Relaxed surfaces of BaLa2Ir (R3m)

Miller indices refer to the conventional cell with roughly a = 4.3 Å, c = 30.2 Å. A slab's termination, or an adsorbate's site, needn't be the most stable one. Unless it was free, the lattice is the bulk crystal's, which may come from another functional.

A (0001) slab (1 Ba, 1 Ir and 2 La atoms), relaxed in r2SCAN with the first atom held:
4
Lattice="4.3036 0 0 -2.1518 3.7271 0 0 0 22.2656" pbc="T T F"
La 0 2.485 10.822
La 0 0 7.931
Ir 2.152 1.242 9.341
Ba 2.152 1.242 14.233

A (0001) slab with N added as an adsorbate (3 Ba, 3 Ir, 6 La and 1 N atoms), relaxed in r2SCAN with the first 3 atoms held:
13
Lattice="0 7.4541 0 -6.4555 3.7271 0 0 0 22.2656" pbc="T T F"
Ba -2.152 1.242 6.782
Ba -4.304 4.969 6.782
Ba 0 4.969 6.782
La -4.304 2.485 10.099
La 0 2.485 10.181
La -2.152 6.212 10.181
Ir -2.124 1.226 11.512
Ir -4.304 5.002 11.512
Ir -0.028 4.953 11.512
La -6.153 3.553 13.212
La -2.454 3.553 13.212
La -4.304 7.803 13.212
N -4.304 2.485 13.989

A (0001) slab with N added as an adsorbate (3 Ba, 3 Ir, 6 La and 1 N atoms), relaxed in r2SCAN with the first 3 atoms held:
13
Lattice="0 7.4541 0 -6.4555 3.7271 0 0 0 22.2656" pbc="T T F"
Ba -2.152 1.242 6.782
Ba -4.304 4.969 6.782
Ba 0 4.969 6.782
La -0.074 2.527 9.982
La -2.081 6.254 9.984
La -4.305 9.856 9.984
Ir -4.306 4.971 11.089
Ir -2.152 1.244 11.51
Ir -0.002 4.969 11.51
La -6.293 3.822 12.971
La -2.315 3.821 12.969
La -4.305 7.266 12.971
N -4.303 4.969 13.381

A (0001) slab with N added as an adsorbate (3 Ba, 3 Ir, 6 La and 1 N atoms), relaxed in r2SCAN with the first 9 atoms held:
13
Lattice="0 7.4541 0 -6.4555 3.7271 0 0 0 22.2656" pbc="T T F"
La 0 0 6.681
La -2.152 3.727 6.681
La -4.304 7.454 6.681
Ir -2.152 1.242 8.091
Ir -4.304 4.969 8.091
Ir 0 4.969 8.091
La -4.304 2.485 9.572
La 0 2.485 9.572
La -2.152 6.212 9.572
N 0 2.486 11.997
Ba -1.946 1.36 12.993
Ba 0 4.731 12.996
Ba -4.509 5.087 12.993

A (0001) slab (3 Ba, 3 Ir and 6 La atoms), relaxed in r2SCAN with the first 3 atoms held:
12
Lattice="0 7.4541 0 -6.4555 3.7271 0 0 0 22.2656" pbc="T T F"
Ba -2.152 1.242 6.782
Ba -4.304 4.969 6.782
Ba 0 4.969 6.782
La -4.304 2.485 10.226
La 0 2.485 10.223
La -2.152 6.212 10.223
Ir -2.151 1.242 11.705
Ir -4.304 4.971 11.705
Ir -0.001 4.969 11.705
La -0.003 0.001 13.117
La -2.149 3.729 13.117
La -4.304 7.451 13.117

A (0001) slab with O added as an adsorbate (3 Ba, 3 Ir, 6 La and 1 O atoms), relaxed in r2SCAN with the first 3 atoms held:
13
Lattice="0 7.4541 0 -6.4555 3.7271 0 0 0 22.2656" pbc="T T F"
Ba -2.152 1.242 6.782
Ba -4.304 4.969 6.782
Ba 0 4.969 6.782
La 0 2.484 10.08
La -2.151 6.21 10.182
La -4.304 9.937 10.182
Ir -4.291 4.961 11.547
Ir 0 4.983 11.548
Ir -2.164 8.688 11.547
La 0 0.322 13.17
La -1.872 3.565 13.169
La -4.583 7.292 13.169
O 0 2.483 14.032

A (0001) slab with O added as an adsorbate (3 Ba, 3 Ir, 6 La and 1 O atoms), relaxed in r2SCAN with the first 9 atoms held:
13
Lattice="0 7.4541 0 -6.4555 3.7271 0 0 0 22.2656" pbc="T T F"
La 0 0 6.681
La -2.152 3.727 6.681
La -4.304 7.454 6.681
Ir -2.152 1.242 8.091
Ir -4.304 4.969 8.091
Ir 0 4.969 8.091
La -4.304 2.485 9.572
La 0 2.485 9.572
La -2.152 6.212 9.572
O -4.304 2.485 11.955
Ba -2.348 1.355 13.024
Ba -4.304 4.743 13.024
Ba -6.259 8.81 13.024

A (0001) slab (2 Ba, 2 Ir and 4 La atoms), relaxed in r2SCAN+rVV10 with the first 3 atoms held:
8
Lattice="4.2752 0 0 -2.1376 3.7024 0 0 0 32.2068" pbc="T T F"
Ba 2.138 1.234 14.291
La 0 2.468 17.916
Ir 0 0 19.386
La 0 0 7.917
Ir 2.138 1.234 9.339
La 0 2.468 10.828
La 2.138 1.234 20.843
Ba 0 0 24.22

A (10-14) slab (5 Ba, 5 Ir and 10 La atoms), relaxed in r2SCAN+rVV10 with the first 9 atoms held:
20
Lattice="4.2752 0 0 0 11.1661 0 0 0 33.0163" pbc="T T F"
Ir 2.138 8.372 13.396
Ba 0 3.256 14.542
La 2.138 10.773 14.965
La 0 7.599 15.154
Ir 0 10.009 16.717
Ba 2.138 4.893 17.863
La 0 1.244 18.286
La 2.138 9.235 18.474
Ir 2.138 0.48 20.038
Ba 0 10.095 7.83
La 2.138 6.416 8.83
Ba 2.138 2.478 10.466
Ir 0 5.903 10.462
La 0 8.841 11.557
La 2.138 5.759 12.331
La 2.138 3.108 21.104
La 0 0.096 21.912
Ba 0 6.158 22.419
Ir 0 2.92 22.977
La 2.138 2.702 24.654

A (10-14) slab (7 Ba, 7 Ir and 14 La atoms), relaxed in r2SCAN+rVV10 with the first 9 atoms held:
28
Lattice="4.2752 0 0 0 11.1661 0 0 0 39.6582" pbc="T T F"
Ir 0 10.009 16.717
Ba 2.138 4.893 17.863
La 0 1.244 18.286
La 2.138 9.235 18.474
Ir 2.138 0.48 20.038
Ba 0 6.53 21.184
La 2.138 2.881 21.607
La 0 10.872 21.795
Ir 0 2.117 23.359
Ba 0 9.621 8.084
La 2.138 5.888 9.212
Ba 2.138 2.04 10.734
Ir 0 5.346 10.853
La 0 8.326 11.789
La 2.138 5.296 12.747
Ir 2.138 7.982 13.649
Ba 0 2.704 14.696
La 2.138 10.556 14.858
La 0 7.46 15.481
Ba 2.138 8.567 24.405
La 0 4.551 24.755
La 2.138 1.411 25.222
Ir 2.138 3.899 26.621
La 2.138 6.571 27.517
La 0 3.613 28.493
Ba 0 9.683 28.806
Ir 0 6.473 29.415
La 2.138 6.309 31.102

A (01-12) slab (4 Ba, 4 Ir and 8 La atoms), relaxed in r2SCAN+rVV10 with the first 8 atoms held:
16
Lattice="4.2752 0 0 0 10.3152 0 0 0 28.6109" pbc="T T F"
La 2.138 5.46 11.495
Ir 0 3.747 12.344
La 2.138 2.024 13.19
Ba 0 8.525 13.521
La 0 4.574 15.09
Ir 2.138 2.861 15.939
La 0 1.138 16.785
Ba 2.138 7.639 17.116
La 0 6.02 7.995
Ir 2.138 4.56 8.817
La 0 2.813 9.687
Ba 2.138 9.266 9.707
La 2.138 3.751 18.589
Ir 0 2.074 19.55
La 2.138 0.546 20.305
Ba 0 6.447 20.798

A (01-15) slab (5 Ba, 5 Ir and 10 La atoms), relaxed in r2SCAN+rVV10 with the first 4 atoms held:
20
Lattice="4.2752 0 0 2.1376 11.7639 0 0 0 29.2591" pbc="T T F"
Ba 2.138 7.863 14.204
La 2.138 3.622 14.491
Ir 4.275 1.732 14.775
La 4.275 11.596 15.055
Ba 2.138 11.735 7.737
La 2.138 7.358 8.281
Ir 4.275 5.682 8.607
La 2.138 3.736 8.84
Ba 4.275 9.843 10.971
La 4.275 5.657 11.41
Ir 2.138 3.736 11.671
La 4.275 1.822 11.873
Ba 4.275 5.836 17.419
La 4.275 1.679 17.653
Ir 4.275 11.54 17.921
La 2.138 9.61 18.123
Ba 2.138 3.925 20.694
La 4.275 11.411 20.75
Ir 2.138 9.494 20.931
La 4.275 7.81 21.285

A (0001) slab (2 Ba, 2 Ir and 4 La atoms), relaxed in r2SCAN+rVV10 with the first 3 atoms held:
8
Lattice="4.2752 0 0 -2.1376 3.7024 0 0 0 32.3706" pbc="T T F"
Ir 0 2.468 12.995
La 0 0 14.455
Ba 0 2.468 17.916
Ba 0 0 7.995
La 2.138 1.234 11.526
La 0 0 21.554
Ir 2.138 1.234 23.055
La 0 2.468 24.469

A (0 1 -1 11) slab (7 Ba, 7 Ir and 14 La atoms), relaxed in r2SCAN+rVV10 with the first 14 atoms held:
28
Lattice="4.2752 0 0 2.1376 16.8703 0 0 0 31.2006" pbc="T T F"
La 4.275 2.128 12.296
Ba 2.138 12.874 12.31
Ir 2.138 3.994 12.747
La 4.275 5.854 13.189
Ba 4.275 9.895 14.508
La 4.275 16.019 14.494
Ir 4.275 1.015 14.945
La 2.138 2.874 15.387
Ba 2.138 6.915 16.706
La 2.138 13.039 16.692
Ir 4.275 14.906 17.143
La 2.138 16.765 17.585
Ba 4.275 3.936 18.905
La 4.275 10.06 18.89
La 4.275 8.151 7.988
Ir 2.138 9.982 8.55
La 4.275 11.677 8.884
Ba 4.275 15.963 9.968
La 2.138 5.069 10.077
Ir 4.275 6.9 10.522
La 2.138 8.783 11.08
Ir 2.138 11.937 19.403
La 4.275 13.802 19.796
La 2.138 7.08 21.102
Ba 2.138 1.015 21.231
Ir 4.275 8.801 21.39
La 2.138 10.649 21.951
Ba 2.138 14.513 23.247

A (02-27) slab (7 Ba, 7 Ir and 14 La atoms), relaxed in r2SCAN+rVV10 with the first 10 atoms held:
28
Lattice="4.2752 0 0 2.1376 21.8146 0 0 0 27.105" pbc="T T F"
Ir 4.275 2.706 11.855
Ba 2.138 18.865 12.104
La 2.138 0.867 12.406
La 2.138 14.709 13
Ir 4.275 12.88 13.555
Ba 4.275 7.224 13.803
La 2.138 11.041 14.105
La 4.275 3.069 14.699
Ir 2.138 1.24 15.254
Ba 4.275 17.398 15.503
La 4.275 5.632 7.943
Ir 2.138 4.063 8.516
Ba 4.275 20.173 8.606
La 4.275 2.178 9.1
La 4.275 15.993 9.692
Ba 2.138 8.61 10.13
Ir 2.138 14.354 10.222
La 4.275 12.497 10.73
La 2.138 4.564 11.287
La 2.138 21.161 15.767
La 4.275 13.288 16.37
Ir 2.138 11.458 17.005
La 4.275 9.693 17.329
Ba 2.138 5.767 17.397
La 2.138 1.599 18.049
Ir 2.138 21.534 18.544
La 4.275 19.892 19.037
Ba 2.138 12.287 19.896

A (02-21) slab (7 Ba, 7 Ir and 14 La atoms), relaxed in r2SCAN+rVV10 with the first 10 atoms held:
28
Lattice="4.2752 0 0 -2.1376 20.0691 0 0 0 29.1696" pbc="T T F"
Ir 0 4.763 12.737
Ba 0 9.674 13.04
La 0 16.217 13.443
La 2.138 3.219 13.879
Ir 2.138 14.683 14.585
Ba 2.138 19.595 14.888
La 0 6.068 15.291
La 0 13.14 15.726
Ir 2.138 4.535 16.433
Ba 2.138 9.446 16.735
La -0.005 7.285 8.636
Ba 0.005 12.125 8.954
Ir 2.138 5.654 9.216
La 2.137 15.972 9.881
La 0.001 3.859 10.06
Ir 0.002 14.587 10.926
Ba 0.005 19.767 10.957
La 2.137 6.452 11.867
La 2.14 13.182 12.233
La 2.138 16.122 16.987
La 0 2.873 17.433
Ir 0 14.725 18.292
La 2.137 5.614 19.013
La 2.138 13.367 19.367
Ir 0 3.927 20.1
Ba 0.001 17.15 20.266
La 2.137 2.321 20.847
Ba 0 5.501 22.676
